Relaxed structures: amorphous Hf54Zr46 oxynitride with 33% N

A learned potential made each cell by melting and quenching, and DFT then relaxed it at 0 K.

A cell of the glass, with its volume free (Hf19N20O40Zr16), relaxed in r2SCAN+rVV10:
95
Lattice="10.7836 0 0 0 10.7836 0 0 0 10.7836" pbc="T T T"
O 8.78 5.347 0.032
Hf 10.411 1.25 0.477
Zr 1.977 8.972 0.496
Hf 8.85 9.326 0.529
Zr 2.502 5.824 0.662
O 3.774 9.595 0.839
Hf 4.25 2.715 0.886
Hf 7.333 2.176 1.06
Hf 10.173 6.374 1.101
O 5.527 1.11 1.181
Hf 6.142 7.112 1.267
O 0.744 10.499 1.352
N 8.233 0.28 1.499
O 1.316 7.333 1.617
O 4.217 6.743 1.656
O 9.225 8.009 1.985
O 2.65 2.218 2.057
O 6.282 8.703 2.416
O 10.476 2.035 2.454
O 4.847 3.844 2.454
O 7.625 3.198 2.725
O 6.986 6.007 2.658
N 9.836 5.467 2.849
O 2.409 5.106 2.87
Hf 7.105 10.319 3.202
Zr 1.116 0.709 3.376
Zr 3.635 6.818 3.638
Zr 3.22 3.216 3.728
Hf 8.732 7.064 3.845
O 5.47 0.239 3.948
Hf 6.32 4.506 3.927
Hf 9.189 2.642 4.006
O 3.044 8.759 4.075
O 0.37 9.783 4.149
Zr 0.499 5.393 4.237
O 8.212 0.921 4.381
O 2.783 1.085 4.418
O 8.313 9.1 4.379
O 4.886 3.102 4.808
N 4.866 5.813 4.894
O 2.208 6.479 5.049
N 10.43 7.11 4.956
N 10.73 1.428 5.077
O 1.987 3.865 5.241
O 7.582 5.982 5.227
Hf 4.144 10.185 5.151
N 9.983 4.095 5.323
Hf 9.546 10.466 5.338
O 7.316 3.342 5.373
Zr 1.278 8.341 5.436
N 5.433 8.766 6.023
Hf 0.503 2.928 6.441
Hf 6.021 6.86 6.399
Zr 5.593 2.473 6.541
O 5.133 0.579 6.713
Zr 3.025 5.303 6.707
N 2.731 9.572 6.692
Zr 8.516 4.394 6.846
N 10.728 9.479 6.841
O 8.251 10.778 7.121
O 1.779 7.164 7.318
O 1.891 1.764 7.504
Hf 6.342 9.8 7.551
N 4.185 3.581 7.662
N 4.431 6.413 7.738
Zr 1.462 10.617 7.737
N 9.666 2.814 7.799
O 6.919 5.493 7.814
N 7.594 8.159 7.845
O 6.931 3.013 8.026
N 1.456 4.49 7.951
N 9.559 5.55 8.283
Hf 3.396 8.12 8.266
Zr 9.362 9.177 8.296
Zr 8.34 1.462 8.735
Zr 0.648 6.469 8.852
O 4.907 9.297 8.944
Hf 2.51 3.035 8.95
Zr 5.528 4.51 9.052
O 6.591 0.428 9.31
Zr 7.965 6.626 9.321
O 2.041 9.787 9.403
Hf 10.073 3.975 9.659
N 9.611 10.716 9.722
N 9.971 7.857 9.894
O 3.679 1.498 10.008
N 2.497 7.258 9.968
O 0.806 2.436 10.135
O 6.105 6.08 10.247
O 3.541 4.227 10.411
Hf 4.865 10.742 10.393
N 8.858 2.504 10.525
N 0.696 5.233 10.637
O 6.019 3.285 10.658
O 7.295 8.291 10.723

A cell of the glass, with its volume free (Hf21N22O43Zr17), relaxed in r2SCAN+rVV10:
103
Lattice="10.8945 0 0 0 10.8945 0 0 0 10.8945" pbc="T T T"
O 6.11 3.896 0.188
O 5.164 6.714 0.217
O 7.442 8.242 0.271
O 4.969 9.684 0.338
Zr 10.214 1.161 0.391
Hf 7.138 10.274 0.358
O 8.633 5.447 0.483
Zr 1.375 6.117 0.529
O 6.19 1.181 0.787
N 2.391 7.99 0.822
N 2.971 4.811 0.908
N 3.406 1.754 1.047
N 9.021 2.921 1.001
N 10.361 7.797 1.016
O 0.81 2.573 1.089
O 8.97 10.542 1.185
N 1.036 10.475 1.374
Hf 7.466 4.196 1.652
Zr 6.09 7.674 1.745
N 0.622 5.282 2.301
Hf 1.82 1.251 2.425
O 6.644 9.515 2.445
Zr 5.057 1.392 2.544
O 6.825 6.023 2.527
O 10.428 1.261 2.627
Hf 2.603 9.105 2.634
Zr 10.387 3.429 2.767
O 4.344 7.955 2.772
Hf 10.176 10.114 2.837
Zr 10.197 6.845 2.89
Zr 2.54 4.455 2.958
O 6.794 2.956 3.209
N 3.461 0.119 3.252
O 0.702 8.541 3.282
O 4.145 3.001 3.491
N 9.013 5.124 3.525
O 8.965 8.54 3.602
N 1.348 2.871 3.747
O 6.291 0.54 4.215
O 2.712 5.936 4.248
O 0.945 10.79 4.348
O 8.917 0.131 4.362
Zr 7.364 9.61 4.427
O 5.249 5.365 4.459
Hf 7.269 5.762 4.6
Hf 4.232 7.127 4.663
O 2.856 8.73 4.689
Zr 7.847 1.921 4.81
N 9.7 2.95 4.919
O 10.878 6.746 4.947
O 6.405 7.646 4.988
Hf 4.968 3.53 5.225
Hf 3.121 0.154 5.409
Zr 0.31 1.572 5.392
Zr 0.844 8.652 5.429
Zr 10.096 4.944 5.523
O 6.918 3.959 5.732
O 4.631 1.626 6.108
O 4.504 9.912 6.346
O 3.521 4.17 6.394
N 8.516 5.964 6.367
N 1.996 1.689 6.57
O 4.006 6.978 6.645
N 7.374 9.697 6.612
O 7.387 1.548 6.681
O 10.182 8.856 6.679
N 1.893 9.998 6.754
O 10.323 0.683 7.069
O 0.486 5.142 7.135
O 1.522 7.456 7.084
Zr 5.972 0.216 7.246
Zr 2.494 5.622 7.43
Zr 6.751 7.821 7.557
Hf 3.247 8.718 7.575
Hf 10.234 7.06 7.678
Hf 7.393 4.581 7.781
Zr 3.654 2.483 7.88
Zr 8.928 10.224 7.958
Hf 1.159 0.405 8.185
N 5.604 3.533 8.422
O 5.196 8.745 8.549
N 6.353 6.08 8.619
N 8.559 8.178 8.578
N 4.968 1.025 8.912
O 9.201 5.574 8.889
O 8.17 3.182 9.017
O 3.085 4.213 8.972
O 3.269 6.706 9.084
N 2.402 1.607 9.332
N 7.587 0.232 9.397
N 2.582 9.64 9.443
O 0.167 7.388 9.521
O 10.607 2.22 9.645
O 10.627 10.428 9.576
Hf 4.949 5.083 9.748
Hf 6.564 2.176 9.773
Hf 9.683 3.966 10.111
O 0.703 4.668 10.192
Hf 3.718 0.383 10.365
Hf 8.99 7.176 10.414
Hf 3.946 8.15 10.368
Hf 2.182 3.203 10.679
Hf 0.812 9.076 10.729

A cell of the glass, with its volume free (Hf19N20O40Zr16), relaxed in r2SCAN+rVV10:
95
Lattice="10.7177 0 0 0 10.7177 0 0 0 10.7177" pbc="T T T"
Hf 2.695 3.374 0.036
Hf 5.564 5.073 0.033
O 1.992 9.948 0.241
O 1.698 6.879 0.284
N 4.604 6.929 0.394
O 8.414 10.621 0.37
O 0.89 3.173 0.775
N 9.017 2.855 0.872
O 7.765 7.857 0.885
O 10.149 5.352 1.232
N 3.73 4.381 1.526
Hf 3.202 0.259 1.592
Zr 5.764 8.321 1.637
O 6.842 5.198 1.673
Zr 3.019 6.349 1.676
Zr 7.286 3.064 1.894
Hf 8.645 6.331 2.029
Hf 8.772 9.839 2.17
Hf 10.52 3.564 2.404
O 9.795 8.052 2.422
O 4.755 1.576 2.512
O 2.146 1.533 2.598
N 4.5 9.704 2.619
O 7.726 1.19 3.025
O 4.686 7.086 3.004
N 7.123 9.268 3.11
O 8.797 4.401 3.232
O 1.942 7.093 3.212
Zr 3.629 3.19 3.305
O 1.547 4.26 3.262
O 1.918 9.631 3.404
Zr 5.908 0.283 3.642
O 10.107 10.293 3.645
O 10.507 2.079 3.708
O 5.797 3.56 3.78
O 7.633 6.63 3.832
Hf 0.389 8.284 3.959
Hf 5.709 5.603 4.1
Zr 1.305 0.664 4.364
O 3.765 4.995 4.439
Zr 3.801 8.695 4.411
O 10.53 6.294 4.532
Hf 9.016 1.225 4.807
Zr 1.754 5.536 4.79
O 2.61 2.225 4.915
Zr 7.307 8.432 5.077
O 5.518 9.622 5.212
Zr 8.742 5.138 5.257
O 5.537 7.246 5.439
O 5.536 1.317 5.474
O 8.287 2.925 5.488
O 2.562 7.397 5.561
N 2.832 10.225 5.764
N 8.082 10.33 5.812
N 6.69 4.995 5.885
N 0.042 8.798 5.994
N 10.603 1.136 6.201
Hf 6.342 3.051 6.186
Zr 3.612 1.384 6.456
O 1.797 4.377 6.454
N 8.298 7.016 6.475
O 10.014 4.673 6.74
Hf 1.872 8.724 6.898
N 4.501 3.281 7.148
Hf 0.363 2.89 7.314
Hf 6.381 6.498 7.258
Hf 9.81 10.19 7.282
Zr 6.477 10.579 7.29
O 4.249 6.481 7.794
Zr 9.894 6.685 7.796
O 2.103 1.799 7.891
Hf 3.219 4.763 7.865
O 6.874 2.137 7.988
N 6.394 8.593 8.023
N 4.561 0.488 8.188
O 1.199 7.117 8.153
O 0.91 10.064 8.339
N 8.134 10.687 8.553
O 3.004 8.85 8.806
N 9.82 2.553 8.862
Hf 5.114 2.347 9.126
O 1.457 4.174 9.122
N 9.702 8.357 9.144
Zr 2.686 0.247 9.151
O 9.304 5.547 9.259
O 6.4 6.11 9.262
Zr 4.754 7.96 9.296
N 4.168 4.152 9.564
Hf 7.843 9.019 9.718
Hf 8.236 1.728 9.823
Zr 1.005 8.335 9.858
Hf 10.281 4.102 10.166
N 3.522 1.522 10.589
O 5.748 9.301 10.571
N 6.469 2.841 10.682

A cell of the glass, with its volume free (Hf19N20O40Zr16), relaxed in r2SCAN+rVV10:
95
Lattice="10.7848 0 0 0 10.7848 0 0 0 10.7848" pbc="T T T"
N 10.177 9.011 0.027
O 7.051 9.363 0.01
O 10.341 6.054 0.067
Hf 3.293 1.204 0.169
O 4.745 2.835 0.231
O 7.606 1.098 0.584
Hf 8.571 5.085 0.75
N 2.717 5.206 1.06
N 1.681 7.917 1.078
N 4.658 0.057 1.319
N 10.413 3.732 1.286
Hf 9.437 1.808 1.487
N 1.635 10.668 1.562
Hf 6.544 10.427 1.682
Zr 4.138 3.832 1.895
N 4.295 7.423 1.892
Hf 0.169 9.145 2.024
Zr 3.389 9.357 2.006
O 3.039 2.242 2.097
O 7.241 5.792 2.205
O 9.253 10.485 2.178
Hf 2.435 6.57 2.591
O 8.502 3.313 2.691
N 6.917 8.793 2.875
N 5.651 3.331 3.121
O 10.57 1.653 3.229
O 0.638 5.801 3.225
Zr 5.841 7.23 3.2
Hf 1.871 1.14 3.284
O 6.998 0.536 3.481
Zr 10.528 3.909 3.464
O 1.958 8.441 3.533
O 3.484 5.17 3.733
O 9.944 8.42 3.694
Zr 7.26 4.409 3.842
O 3.46 10.707 3.823
Hf 8.339 9.685 4.028
O 1.571 3.063 4.218
Zr 5.625 1.72 4.372
N 9.14 5.534 4.747
O 4.468 8.207 4.713
Hf 10.761 6.841 4.785
O 6.304 6.068 4.949
O 1.142 0.044 4.962
O 7.044 2.911 5.236
O 9.813 3.122 5.276
Hf 2.665 9.386 5.334
Zr 2.809 4.265 5.402
Zr 10.35 1.2 5.508
O 4.112 2.677 5.483
N 8.643 0.249 5.708
O 7.765 8.457 5.692
O 1.074 8.109 5.943
N 1.056 5.308 6.018
O 6.013 0.887 6.43
Zr 8.076 6.418 6.362
Zr 4.984 7.218 6.447
O 3.38 0.04 6.716
O 3.599 5.741 6.685
Hf 7.633 2.311 7.037
Zr 10.242 4.266 6.994
O 3.236 8.24 7.123
Hf 7.402 9.957 7.123
Hf 4.234 1.863 7.367
O 10.13 1.967 7.43
N 8.225 4.331 7.409
O 9.927 6.505 7.411
Hf 1.796 6.756 7.398
O 2.324 2.582 7.535
N 6.486 6.476 7.626
N 5.722 8.95 7.806
N 5.952 3.018 8.187
Zr 4.003 9.809 8.432
O 7.676 0.803 8.607
N 8.453 8.91 8.585
O 0.849 8.124 8.683
Hf 6.807 4.862 8.843
Zr 0.854 1.971 8.903
O 0.2 3.966 8.89
N 4.585 0.871 9.245
O 2.175 5.943 9.262
O 1.959 0.255 9.419
Hf 9.761 7.417 9.378
Zr 6.584 7.837 9.451
Hf 6.233 1.96 9.949
O 5.3 6.177 9.946
N 7.996 6.353 9.958
Hf 8.728 10.356 10.11
N 3.541 8.822 10.177
Hf 1.428 9.22 10.223
O 10.091 1.186 10.388
O 1.917 2.704 10.466
O 7.5 3.708 10.521
Zr 3.519 6.773 10.601
Zr 1.038 4.618 10.712
